Relaxed structures from a DFT study of N on O's site in amorphous Ga-Zn oxide (Ga:Zn = 5:1)

They can include metastable forms and reference structures, such as a clean host or a free molecule. Learned potentials proposed many of the starting structures, and made any amorphous part.

A periodic cell (Ga60NO101Zn12, charge +1), relaxed in r2SCAN:
174
Lattice="12.803 0 0 0 12.803 0 0 0 12.803" pbc="T T T"
O 0.413 2.133 0.1
Ga 9.543 3.183 0.306
Ga 3.937 7.236 0.332
Ga 2.459 9.984 0.286
Zn 11.963 10.475 0.392
O 10.115 1.49 0.53
O 7.65 6.354 0.472
O 5.362 0.219 0.576
O 9.05 11.735 0.58
Ga 2.141 2.216 0.786
O 11.03 4.265 0.786
Ga 6.951 7.988 0.938
Ga 7.18 12.424 0.918
O 5.524 4.232 0.993
O 10.498 9.237 0.973
O 0.041 7.399 1.1
Ga 5.871 2.09 1.173
O 11.927 12.256 1.194
O 2.289 0.386 1.357
O 1.029 10.473 1.406
O 3.861 10.539 1.419
O 5.196 8.062 1.539
O 8.308 3.616 1.603
Ga 7.088 5.002 1.563
Zn 1.184 5.848 1.628
Ga 3.973 12.384 1.572
Ga 8.749 10.119 1.679
O 3.126 6.15 1.831
Ga 10.167 12.725 1.756
O 7.351 1.242 2.003
Ga 11.468 8.065 2.106
O 4.377 2.273 2.219
O 1.935 3.408 2.191
Zn 3.87 4.219 2.23
O 6.973 11.136 2.245
Ga 0.739 12.437 2.184
O 8.039 8.539 2.403
Ga 10.988 4.961 2.501
O 10.3 6.715 2.717
Ga 4.49 9.259 2.806
O 9.788 11.077 2.914
Ga 8.665 2.346 2.993
O 12.714 5.284 2.986
O 0.066 1.192 3.097
Ga 1.222 9.623 3.107
O 9.96 1 3.236
O 7.316 5.835 3.166
O 2.76 8.647 3.292
O 4.562 12.614 3.303
O 10.126 3.79 3.548
Ga 8.688 7.195 3.475
O 12.479 8.752 3.503
Ga 3.38 6.692 3.636
Ga 1.193 2.58 3.672
O 1.264 11.432 3.739
Ga 6.132 11.691 3.818
Ga 4.293 1.517 3.897
O 4.431 5.058 3.932
O 4.915 7.693 4.17
O 5.178 10.16 4.303
Ga 11.399 0.906 4.447
Ga 6.259 6.473 4.541
O 2.735 2.176 4.624
O 8.139 2.749 4.739
O 1.94 6.182 4.74
Ga 9.847 10.662 4.686
Ga 0.306 5.269 4.772
O 5.36 2.498 5.026
O 6.665 0.018 5.126
O 0.445 3.48 5.104
O 7.835 7.369 5.077
O 10.261 8.905 5.082
Ga 9.758 3.521 5.34
O 10.923 12.021 5.309
Ga 1.52 12.316 5.332
Zn 11.997 8.165 5.409
O 0.142 0.711 5.605
Ga 4.753 4.196 5.557
O 8.286 10.594 5.734
O 3.168 0.058 5.837
O 10.918 2.164 5.76
Ga 4.648 9.057 5.788
Ga 6.938 1.882 5.853
O 12.023 6.196 5.898
O 5.851 5.585 6.097
O 0.994 8.552 6.246
Zn 8.61 8.666 6.21
Ga 2.092 7.069 6.346
O 3.836 7.502 6.506
Ga 3.038 1.997 6.551
Ga 12.619 2.381 6.64
O 9.626 4.813 6.591
Ga 7.496 11.962 6.658
O 3.514 10.243 6.775
O 0.813 11.338 6.769
O 3.533 3.823 6.866
Ga 11.874 12.035 6.876
O 8.034 0.884 7.013
O 5.97 8.667 7.13
O 6.591 3.187 7.308
Ga 1.772 9.873 7.292
Ga 4.079 12.133 7.27
O 1.478 1.843 7.523
Ga 11.267 5.363 7.469
Ga 5.465 6.802 7.491
O 5.838 11.473 7.473
O 4.41 1.249 7.633
O 12.266 3.794 7.831
Zn 8.037 4.492 7.766
O 1.673 6.197 7.879
O 9.254 8.473 8.04
O 12.039 0.65 8.146
O 11.146 10.879 8.199
O 7.143 6.211 8.299
Zn 3.087 4.889 8.436
Ga 5.896 9.965 8.531
O 8.425 11.476 8.525
Ga 5.504 2.403 8.576
O 11.831 7.074 8.566
O 2.792 12.005 8.707
Ga 1.208 0.379 8.78
Ga 8.333 1.274 8.784
O 9.062 2.914 8.831
O 4.396 6.345 8.943
Ga 9.621 10.069 8.85
Ga 0.793 7.37 8.957
O 1.376 9.179 8.989
O 10.214 5.263 9.141
Ga 7.992 7.589 9.061
Zn 0.44 3.204 9.421
N 9.15 12.491 9.398
O 6.64 1.301 9.541
Ga 11.242 12.344 9.492
O 7.01 9.011 9.613
O 0.297 11.89 9.829
O 4.529 3.23 9.932
O 2.053 4.179 9.937
Ga 10.701 6.784 10.015
Ga 10.126 3.676 10.063
O 5.051 10.536 10.108
O 1.464 1.588 10.159
Ga 3.683 11.712 10.327
Ga 0.991 10.348 10.403
Ga 3.101 2.217 10.589
Ga 5.088 6.434 10.609
O 8.893 7.146 10.611
O 1.116 6.906 10.718
O 9.634 10.144 10.716
O 4.196 0.581 10.831
O 11.778 3.328 10.808
O 6.253 5.084 10.994
Ga 6.016 0.798 11.215
Ga 2.043 5.384 11.279
Ga 9.089 11.883 11.328
O 10.875 12.603 11.284
Zn 6.285 9.508 11.351
Zn 8.027 5.604 11.501
O 2.469 10.89 11.458
O 9.067 3.969 11.55
O 11.231 7.342 11.626
O 0.039 9.564 11.733
Ga 5.114 3.865 11.834
O 5.299 7.822 11.786
O 7.272 12.355 11.793
O 3.774 5.701 11.858
Zn 9.626 8.624 11.958
Ga 0.194 7.741 12.118
O 6.225 2.374 12.173
O 3.333 2.883 12.329
Zn 11.838 0.91 12.452
Ga 12.437 3.753 12.499
O 0.943 4.993 12.671
O 7.715 9.331 12.729
O 2.441 8.218 12.766

A periodic cell (Ga60NO101Zn12, charge +1), relaxed in HSE06:
174
Lattice="12.803 0 0 0 12.803 0 0 0 12.803" pbc="T T T"
O 0.412 2.128 0.097
Ga 9.541 3.187 0.315
Ga 3.931 7.24 0.33
Ga 2.455 9.988 0.291
Zn 11.964 10.474 0.411
O 10.107 1.495 0.538
O 7.627 6.349 0.475
O 5.371 0.206 0.593
O 9.051 11.732 0.589
Ga 2.133 2.204 0.783
O 11.035 4.254 0.794
Ga 6.947 7.99 0.936
Ga 7.189 12.421 0.925
O 5.521 4.22 0.988
O 10.498 9.241 0.986
O 0.015 7.394 1.074
Ga 5.875 2.071 1.175
O 11.928 12.261 1.204
O 2.293 0.38 1.363
O 1.031 10.477 1.415
O 3.852 10.543 1.426
O 5.194 8.075 1.526
O 8.305 3.616 1.609
Ga 7.077 4.992 1.56
Zn 1.179 5.869 1.612
Ga 3.978 12.383 1.584
Ga 8.758 10.124 1.692
O 3.123 6.156 1.834
Ga 10.166 12.725 1.762
O 7.364 1.242 1.997
Ga 11.466 8.062 2.105
O 4.401 2.265 2.232
O 1.948 3.382 2.193
Zn 3.869 4.209 2.227
Ga 0.743 12.435 2.191
O 6.984 11.14 2.255
O 8.046 8.535 2.387
Ga 10.996 4.96 2.502
O 10.3 6.712 2.712
Ga 4.479 9.252 2.803
O 9.787 11.086 2.925
Ga 8.67 2.343 2.994
O 12.718 5.288 2.983
O 0.082 1.185 3.109
Ga 1.225 9.626 3.112
O 9.978 1.012 3.232
O 7.296 5.835 3.158
O 2.76 8.651 3.3
O 4.565 12.611 3.313
Ga 8.674 7.173 3.44
O 10.116 3.807 3.549
O 12.492 8.736 3.49
Ga 3.385 6.681 3.637
Ga 1.214 2.566 3.678
O 1.26 11.431 3.745
Ga 6.128 11.681 3.823
Ga 4.309 1.514 3.904
O 4.405 5.042 3.934
O 4.917 7.682 4.157
O 5.174 10.147 4.3
Ga 11.41 0.913 4.45
Ga 6.271 6.489 4.548
O 2.748 2.156 4.632
O 8.153 2.736 4.741
O 1.94 6.195 4.741
Ga 9.855 10.687 4.697
Ga 0.319 5.269 4.764
O 5.368 2.499 5.032
O 6.664 0.011 5.126
O 0.469 3.484 5.094
O 7.858 7.369 5.055
O 10.298 8.949 5.108
Ga 9.765 3.521 5.336
O 10.928 12.042 5.32
Ga 1.518 12.317 5.337
Zn 12.011 8.163 5.409
O 0.151 0.716 5.607
Ga 4.749 4.195 5.552
O 10.941 2.182 5.748
O 8.295 10.604 5.739
O 3.163 0.047 5.848
Ga 4.638 9.06 5.79
Ga 6.943 1.883 5.854
O 12.032 6.186 5.893
O 5.843 5.589 6.085
Zn 8.646 8.668 6.189
Ga 2.092 7.083 6.341
O 1.002 8.563 6.25
O 3.838 7.499 6.488
Ga 3.043 1.991 6.556
Ga 12.639 2.391 6.629
O 9.637 4.8 6.596
Ga 7.489 11.962 6.657
O 3.512 10.239 6.791
O 0.809 11.338 6.766
O 3.541 3.816 6.866
Ga 11.878 12.041 6.884
O 8.023 0.882 7.015
O 5.95 8.663 7.131
O 6.597 3.181 7.314
Ga 1.768 9.881 7.3
Ga 4.076 12.132 7.277
O 1.483 1.834 7.518
Ga 11.279 5.354 7.465
Ga 5.46 6.799 7.485
O 5.836 11.47 7.477
O 4.413 1.246 7.633
O 12.288 3.796 7.821
Zn 8.041 4.49 7.769
O 1.675 6.229 7.878
O 9.249 8.485 8.04
O 12.044 0.648 8.151
O 11.145 10.89 8.205
O 7.141 6.219 8.285
Zn 3.068 4.898 8.423
Ga 5.878 9.958 8.523
O 8.447 11.494 8.521
Ga 5.504 2.398 8.575
O 11.825 7.075 8.559
O 2.792 12.012 8.714
Ga 1.205 0.383 8.784
Ga 8.333 1.277 8.781
Ga 9.62 10.077 8.846
O 9.057 2.913 8.856
O 4.401 6.337 8.937
Ga 0.781 7.381 8.958
Ga 7.98 7.599 9.044
O 1.359 9.19 8.992
O 10.243 5.25 9.144
Zn 0.445 3.211 9.429
N 9.142 12.489 9.382
O 6.643 1.305 9.542
Ga 11.235 12.353 9.49
O 7.011 9.024 9.595
O 0.293 11.899 9.834
O 4.53 3.204 9.942
O 2.046 4.205 9.932
Ga 10.682 6.792 9.994
O 1.484 1.595 10.15
Ga 10.126 3.678 10.077
O 5.031 10.515 10.096
Ga 3.679 11.698 10.327
Ga 0.983 10.358 10.408
Ga 3.121 2.182 10.602
Ga 5.062 6.415 10.612
O 8.877 7.135 10.584
O 1.092 6.916 10.721
O 9.628 10.157 10.707
O 4.213 0.555 10.84
O 11.776 3.324 10.815
O 6.232 5.077 11.001
Ga 6.03 0.796 11.21
Ga 2.026 5.397 11.276
Zn 6.271 9.477 11.334
Ga 9.087 11.893 11.315
O 10.858 12.623 11.273
Zn 8.011 5.604 11.5
O 2.465 10.887 11.458
O 9.074 3.978 11.562
O 11.203 7.375 11.596
O 0.039 9.578 11.741
Ga 5.113 3.846 11.837
O 5.286 7.806 11.776
O 7.288 12.372 11.803
O 3.751 5.709 11.86
Zn 9.603 8.637 11.947
Ga 0.155 7.755 12.101
O 6.22 2.361 12.18
O 3.336 2.86 12.333
Zn 11.823 0.907 12.466
Ga 12.437 3.745 12.502
O 0.939 4.984 12.668
O 7.709 9.319 12.717
O 2.446 8.227 12.777

A periodic cell (Ga60NO101Zn12, net moment 1 μB), relaxed in r2SCAN:
174
Lattice="12.803 0 0 0 12.803 0 0 0 12.803" pbc="T T T"
O 7.663 9.28 0.05
O 0.408 2.081 0.073
O 2.403 8.147 0.104
Zn 11.837 10.612 0.095
Ga 2.402 9.941 0.248
Ga 9.551 3.126 0.289
O 10.118 1.405 0.403
Ga 3.937 7.211 0.394
O 5.332 0.236 0.59
O 7.606 6.317 0.592
O 9.027 11.76 0.619
Ga 2.139 2.164 0.78
O 11.019 4.226 0.785
O 12.63 7.246 0.886
O 10.476 9.276 0.851
Ga 7.137 12.471 0.963
O 5.542 4.212 1.062
Ga 5.843 2.133 1.168
Ga 7.021 7.936 1.172
O 11.946 12.233 1.288
O 2.284 0.342 1.379
O 3.857 10.504 1.403
O 1.075 10.486 1.45
O 8.34 3.592 1.606
Zn 1.151 5.905 1.56
O 5.224 8.008 1.634
Ga 3.978 12.349 1.599
Ga 7.097 4.98 1.726
Ga 8.731 10.129 1.662
O 3.1 6.111 1.838
Ga 10.196 12.687 1.783
O 7.318 1.276 2.03
Ga 11.436 8.094 1.973
O 4.339 2.229 2.208
O 1.906 3.337 2.188
Zn 3.817 4.168 2.23
Ga 0.763 12.342 2.228
O 7 11.154 2.261
Ga 10.955 5.004 2.485
O 8.124 8.584 2.559
O 10.313 6.771 2.737
Ga 4.464 9.265 2.794
O 12.715 5.269 2.919
O 9.855 11.05 2.868
Ga 8.662 2.348 3.009
Ga 1.238 9.574 3.096
O 9.975 1.002 3.217
O 0.099 1.097 3.186
O 7.382 5.788 3.298
O 2.774 8.605 3.333
O 4.6 12.574 3.324
O 12.496 8.657 3.395
O 10.155 3.783 3.538
Ga 3.412 6.639 3.641
Ga 1.234 2.497 3.68
Ga 9.01 7.559 3.841
O 1.216 11.341 3.81
Ga 4.358 1.492 3.895
O 4.374 4.991 3.91
Ga 6.191 11.632 3.87
O 4.918 7.639 4.245
O 5.177 10.122 4.297
Ga 11.374 0.853 4.476
O 2.797 2.166 4.626
Ga 6.346 6.488 4.584
Ga 9.777 10.618 4.621
Ga 0.324 5.199 4.692
O 1.952 6.115 4.72
O 8.2 2.672 4.782
O 10.157 8.8 4.876
O 5.431 2.508 4.985
O 0.461 3.417 5.088
O 6.572 0.064 5.167
O 7.848 7.404 5.239
Ga 9.795 3.523 5.324
Zn 11.969 8.039 5.26
O 8.024 10.671 5.274
O 10.809 11.953 5.375
Ga 1.424 12.205 5.401
Ga 4.75 4.168 5.519
O 0.052 0.611 5.698
O 10.919 2.137 5.771
O 11.98 6.108 5.767
Ga 4.558 9.016 5.764
O 3.042 0.032 5.865
Ga 6.974 1.826 5.886
O 5.818 5.563 6.093
O 0.934 8.422 6.178
Ga 2.087 6.967 6.338
Zn 7.83 8.982 6.265
Ga 3.04 1.969 6.541
Ga 12.624 2.368 6.643
O 9.649 4.811 6.563
O 3.796 7.498 6.584
O 3.354 10.214 6.616
Ga 7.37 11.868 6.608
O 0.67 11.221 6.817
O 3.573 3.777 6.866
O 5.976 8.652 7.039
Ga 11.783 12.069 6.951
O 8.078 0.696 7.101
Ga 1.679 9.748 7.218
Ga 3.994 12.061 7.225
O 6.654 3.084 7.31
Ga 11.289 5.354 7.433
O 5.686 11.389 7.373
O 1.48 1.827 7.517
Ga 5.466 6.776 7.5
O 4.41 1.198 7.596
Zn 8.063 4.47 7.736
O 12.256 3.773 7.827
O 1.733 6.064 7.867
O 7.935 10.458 7.92
O 12.085 0.626 8.25
O 7.176 6.155 8.219
O 10.885 11.035 8.31
O 11.951 6.988 8.368
Zn 3.188 4.799 8.484
O 9.481 8.245 8.542
Ga 5.502 2.338 8.553
Ga 6.149 9.986 8.553
O 2.834 11.948 8.733
Ga 1.247 0.354 8.782
Ga 8.393 1.312 8.814
O 9.07 2.992 8.795
Ga 0.853 7.239 8.935
O 1.406 9.072 8.945
Ga 9.452 10.063 8.896
O 4.417 6.312 8.959
O 10.195 5.382 9.117
Ga 7.939 7.412 9.234
Zn 0.43 3.183 9.424
O 6.676 1.272 9.53
Ga 10.598 7.101 9.676
O 6.577 8.529 9.663
Ga 11.356 12.328 9.673
O 0.383 11.79 9.783
N 9.506 0.204 9.861
O 4.529 3.234 9.868
Ga 10.117 3.799 10.043
O 2.059 4.13 9.958
O 5.384 10.724 10.137
O 1.473 1.557 10.161
Ga 1.185 10.293 10.344
Ga 3.857 11.712 10.297
Ga 3.104 2.238 10.579
Ga 5.104 6.542 10.615
O 1.125 6.849 10.718
O 9.176 10.273 10.705
O 4.223 0.615 10.807
O 11.759 3.354 10.787
O 8.817 7.073 10.816
O 6.239 5.157 11.02
Ga 6.029 0.854 11.219
O 11.261 7.87 11.169
Ga 2.059 5.335 11.307
Zn 6.274 9.436 11.419
O 2.684 10.778 11.381
O 9.045 3.916 11.546
Ga 9.111 11.997 11.482
O 11.167 12.044 11.568
Zn 8.007 5.54 11.655
O 5.133 7.878 11.848
O 0.366 9.634 11.84
Ga 5.089 3.953 11.862
O 3.795 5.65 11.869
Zn 9.501 8.663 11.894
O 7.296 12.487 11.867
Ga 0.129 7.795 11.985
O 6.184 2.435 12.165
O 3.324 2.87 12.331
Zn 11.895 0.782 12.515
Ga 12.426 3.707 12.492
O 0.969 4.9 12.683

A periodic cell (Ga60NO101Zn12, net moment 1 μB), relaxed in HSE06:
174
Lattice="12.803 0 0 0 12.803 0 0 0 12.803" pbc="T T T"
O 0.406 2.088 0.067
O 2.418 8.162 0.108
O 7.661 9.271 0.052
Zn 11.827 10.622 0.085
Ga 9.552 3.134 0.299
Ga 2.416 9.948 0.256
O 10.113 1.414 0.413
Ga 3.938 7.215 0.395
O 5.337 0.229 0.604
O 7.59 6.309 0.598
O 9.029 11.763 0.62
Ga 2.13 2.16 0.775
O 11.022 4.224 0.795
O 12.63 7.254 0.876
O 10.479 9.279 0.855
Ga 7.141 12.472 0.966
O 5.539 4.196 1.054
Ga 5.846 2.12 1.168
Ga 7.025 7.932 1.178
O 11.947 12.237 1.29
O 2.286 0.346 1.382
O 1.088 10.495 1.448
O 3.86 10.514 1.411
O 8.335 3.584 1.611
Zn 1.151 5.915 1.552
O 5.228 8.022 1.624
Ga 3.978 12.355 1.608
Ga 7.087 4.967 1.722
Ga 8.733 10.131 1.659
O 3.104 6.12 1.841
Ga 10.196 12.688 1.784
O 7.324 1.275 2.025
Ga 11.443 8.099 1.969
O 4.356 2.225 2.218
O 1.916 3.32 2.189
Zn 3.82 4.163 2.23
Ga 0.766 12.343 2.226
O 7.005 11.162 2.267
Ga 10.96 5.01 2.49
O 8.136 8.584 2.551
O 10.322 6.779 2.738
Ga 4.461 9.261 2.793
O 12.718 5.274 2.921
O 9.845 11.058 2.868
Ga 8.665 2.343 3.01
Ga 1.245 9.583 3.09
O 9.99 1.01 3.212
O 0.11 1.093 3.196
O 7.342 5.763 3.292
O 2.776 8.616 3.334
O 4.594 12.578 3.334
O 12.509 8.661 3.383
O 10.146 3.797 3.538
Ga 3.416 6.633 3.643
Ga 1.248 2.49 3.682
Ga 9.037 7.592 3.841
O 1.213 11.345 3.807
Ga 4.365 1.497 3.9
O 4.34 4.975 3.922
Ga 6.177 11.636 3.864
O 4.917 7.634 4.237
O 5.183 10.115 4.294
Ga 11.382 0.857 4.476
O 2.8 2.146 4.633
Ga 6.353 6.495 4.582
Ga 9.786 10.632 4.621
Ga 0.335 5.204 4.69
O 1.948 6.137 4.724
O 8.211 2.657 4.782
O 10.176 8.815 4.861
O 5.436 2.504 4.993
O 0.48 3.424 5.078
O 6.589 0.054 5.16
O 7.861 7.407 5.216
Ga 9.798 3.522 5.318
Zn 11.986 8.039 5.253
O 8.051 10.668 5.3
O 10.819 11.96 5.374
Ga 1.418 12.207 5.399
Ga 4.755 4.165 5.522
O 0.053 0.613 5.701
O 10.938 2.151 5.757
O 11.986 6.105 5.763
Ga 4.559 9.021 5.766
O 3.032 0.022 5.875
Ga 6.98 1.822 5.886
O 5.814 5.569 6.085
O 0.938 8.429 6.192
Ga 2.094 6.985 6.337
Zn 7.815 8.98 6.255
Ga 3.041 1.961 6.546
Ga 12.64 2.38 6.627
O 9.659 4.796 6.567
O 3.805 7.501 6.577
O 3.354 10.209 6.626
Ga 7.37 11.867 6.611
O 0.664 11.218 6.807
O 3.583 3.766 6.868
O 5.979 8.653 7.034
Ga 11.785 12.071 6.953
O 8.068 0.694 7.106
Ga 1.677 9.758 7.225
Ga 3.989 12.057 7.229
O 6.657 3.073 7.314
Ga 11.295 5.349 7.431
O 5.682 11.386 7.367
O 1.477 1.818 7.51
Ga 5.469 6.777 7.496
O 4.409 1.191 7.594
Zn 8.067 4.468 7.74
O 12.271 3.775 7.816
O 1.739 6.093 7.866
O 7.929 10.476 7.937
O 7.178 6.162 8.212
O 12.086 0.614 8.257
O 10.88 11.035 8.307
O 11.948 6.985 8.369
Ga 5.5 2.329 8.55
Zn 3.172 4.806 8.472
O 9.475 8.252 8.546
Ga 6.152 9.998 8.554
O 2.832 11.953 8.737
Ga 1.241 0.353 8.784
Ga 8.386 1.319 8.813
O 9.061 2.995 8.821
Ga 0.845 7.25 8.935
O 1.398 9.08 8.947
Ga 9.447 10.068 8.896
O 4.426 6.303 8.953
O 10.208 5.377 9.117
Ga 7.932 7.418 9.229
Zn 0.43 3.188 9.428
O 6.673 1.269 9.53
Ga 10.588 7.099 9.665
O 6.586 8.545 9.651
Ga 11.353 12.318 9.669
O 0.382 11.787 9.783
N 9.501 0.204 9.857
O 4.528 3.209 9.873
O 2.055 4.145 9.954
O 1.485 1.561 10.15
Ga 10.113 3.807 10.055
O 5.369 10.715 10.134
Ga 3.848 11.702 10.299
Ga 1.178 10.292 10.352
Ga 3.115 2.216 10.585
Ga 5.078 6.509 10.621
O 1.113 6.858 10.717
O 9.189 10.278 10.704
O 4.228 0.597 10.817
O 11.757 3.363 10.791
O 8.804 7.064 10.802
O 6.22 5.14 11.027
Ga 6.034 0.848 11.216
O 11.24 7.851 11.166
Ga 2.047 5.342 11.302
Zn 6.259 9.413 11.414
O 2.675 10.775 11.383
Ga 9.11 11.994 11.481
O 9.054 3.928 11.561
O 11.16 12.058 11.561
Zn 7.99 5.541 11.655
O 5.13 7.854 11.838
O 0.344 9.629 11.831
Ga 5.082 3.932 11.868
O 3.778 5.647 11.871
Zn 9.489 8.659 11.888
O 7.3 12.49 11.873
Ga 0.102 7.797 11.974
O 6.176 2.42 12.168
O 3.322 2.856 12.33
Zn 11.88 0.792 12.528
Ga 12.423 3.712 12.494
O 0.963 4.903 12.678

A periodic cell (Ga60NO101Zn12, charge -1), relaxed in r2SCAN:
174
Lattice="12.803 0 0 0 12.803 0 0 0 12.803" pbc="T T T"
O 0.384 2.067 0.061
O 2.411 8.139 0.106
O 7.653 9.275 0.067
Zn 11.822 10.6 0.094
Ga 2.379 9.935 0.23
Ga 9.552 3.12 0.286
Ga 3.943 7.206 0.395
O 10.146 1.42 0.458
O 5.319 0.235 0.606
O 7.605 6.307 0.594
O 9.013 11.775 0.609
Ga 2.112 2.161 0.77
O 11.015 4.24 0.779
O 12.641 7.239 0.89
O 10.474 9.259 0.856
Ga 7.132 12.458 0.947
O 5.537 4.206 1.056
Ga 5.832 2.114 1.165
Ga 7.024 7.926 1.181
O 11.936 12.219 1.313
O 2.275 0.341 1.375
O 3.845 10.496 1.395
O 1.073 10.48 1.45
O 8.342 3.589 1.609
Zn 1.154 5.886 1.562
O 5.225 7.999 1.641
Ga 8.722 10.133 1.646
Ga 3.964 12.341 1.601
Ga 7.092 4.968 1.725
O 3.103 6.103 1.843
Ga 10.187 12.69 1.778
O 7.315 1.269 2.023
Ga 11.443 8.088 1.975
O 4.34 2.229 2.219
O 1.899 3.33 2.187
Zn 3.816 4.157 2.237
Ga 0.752 12.346 2.225
O 6.984 11.149 2.259
Ga 10.956 4.997 2.487
O 8.129 8.583 2.562
O 10.32 6.768 2.746
Ga 4.458 9.265 2.788
O 12.716 5.266 2.927
O 9.841 11.041 2.862
Ga 8.659 2.334 3.007
Ga 1.243 9.578 3.094
O 9.955 0.98 3.239
O 0.088 1.111 3.164
O 7.371 5.782 3.296
O 2.774 8.603 3.336
O 4.583 12.565 3.329
O 12.503 8.656 3.397
O 10.162 3.77 3.538
Ga 3.419 6.626 3.647
Ga 1.222 2.498 3.687
Ga 9.026 7.578 3.847
O 1.233 11.347 3.803
Ga 4.348 1.484 3.9
O 4.371 4.977 3.921
Ga 6.185 11.634 3.867
O 4.918 7.637 4.246
O 5.175 10.118 4.293
Ga 11.38 0.848 4.47
O 2.788 2.163 4.625
Ga 6.358 6.503 4.585
Ga 9.779 10.624 4.617
Ga 0.324 5.191 4.703
O 1.95 6.118 4.724
O 8.191 2.679 4.778
O 10.17 8.804 4.879
O 5.427 2.493 4.987
O 0.449 3.412 5.097
O 6.575 0.059 5.163
O 7.856 7.421 5.238
Ga 9.794 3.513 5.325
Zn 11.98 8.041 5.266
O 8.037 10.674 5.287
O 10.837 11.941 5.363
Ga 1.443 12.217 5.394
Ga 4.782 4.163 5.535
O 0.076 0.621 5.663
O 10.91 2.122 5.77
O 11.99 6.114 5.775
Ga 4.563 9.019 5.765
O 3.065 0.036 5.86
Ga 6.978 1.828 5.9
O 5.825 5.581 6.091
O 0.943 8.431 6.182
Ga 2.09 6.972 6.339
Zn 7.862 8.987 6.297
Ga 3.048 1.981 6.541
O 9.653 4.817 6.547
O 3.799 7.503 6.587
O 3.365 10.216 6.625
Ga 7.381 11.881 6.618
Ga 12.604 2.323 6.671
O 0.692 11.229 6.803
O 3.569 3.792 6.857
O 5.982 8.656 7.037
Ga 11.787 12.033 6.956
O 8.054 0.719 7.117
Ga 1.688 9.757 7.225
Ga 4.002 12.074 7.234
O 6.604 3.131 7.276
Ga 11.285 5.346 7.438
O 5.691 11.396 7.379
O 1.493 1.829 7.513
Ga 5.48 6.785 7.504
O 4.411 1.209 7.609
Zn 8.06 4.469 7.739
O 12.255 3.765 7.825
O 1.74 6.081 7.875
O 7.937 10.448 7.918
O 12.093 0.648 8.182
O 7.193 6.173 8.215
O 10.936 10.995 8.297
O 11.953 6.988 8.368
Zn 3.193 4.808 8.479
Ga 5.53 2.341 8.556
O 9.487 8.278 8.561
Ga 6.151 9.988 8.553
O 2.827 11.952 8.73
Ga 1.234 0.364 8.772
O 9.027 3.007 8.76
Ga 8.467 1.258 8.872
Ga 0.849 7.253 8.94
Ga 9.46 10.123 8.928
O 4.43 6.312 8.96
O 1.391 9.091 8.953
O 10.201 5.376 9.12
Ga 7.951 7.434 9.236
Zn 0.432 3.197 9.427
O 6.697 1.282 9.524
Ga 10.595 7.102 9.672
O 6.563 8.521 9.664
Ga 11.286 12.397 9.667
O 0.344 11.828 9.764
N 9.56 0.265 9.936
O 4.542 3.231 9.877
Ga 10.098 3.76 10.018
O 2.07 4.136 9.95
O 5.363 10.707 10.132
O 1.477 1.567 10.153
Ga 1.137 10.333 10.341
Ga 3.846 11.71 10.295
Ga 3.113 2.229 10.576
Ga 5.119 6.549 10.617
O 1.136 6.845 10.717
O 9.143 10.246 10.733
O 4.228 0.611 10.802
O 11.761 3.385 10.772
O 8.819 7.071 10.818
O 6.247 5.159 11.021
Ga 6.044 0.849 11.197
O 11.272 7.853 11.171
Ga 2.066 5.329 11.309
Zn 6.293 9.447 11.42
O 2.655 10.8 11.375
Ga 9.11 12.038 11.426
O 9.048 3.906 11.542
O 11.206 11.97 11.595
Zn 8.021 5.534 11.653
O 0.386 9.621 11.849
Ga 5.097 3.946 11.853
O 3.802 5.648 11.868
O 5.141 7.88 11.854
Zn 9.511 8.669 11.888
O 7.251 12.437 11.857
Ga 0.136 7.785 11.985
O 6.181 2.423 12.164
O 3.313 2.862 12.331
Zn 11.873 0.746 12.487
Ga 12.414 3.701 12.483
O 0.97 4.886 12.68
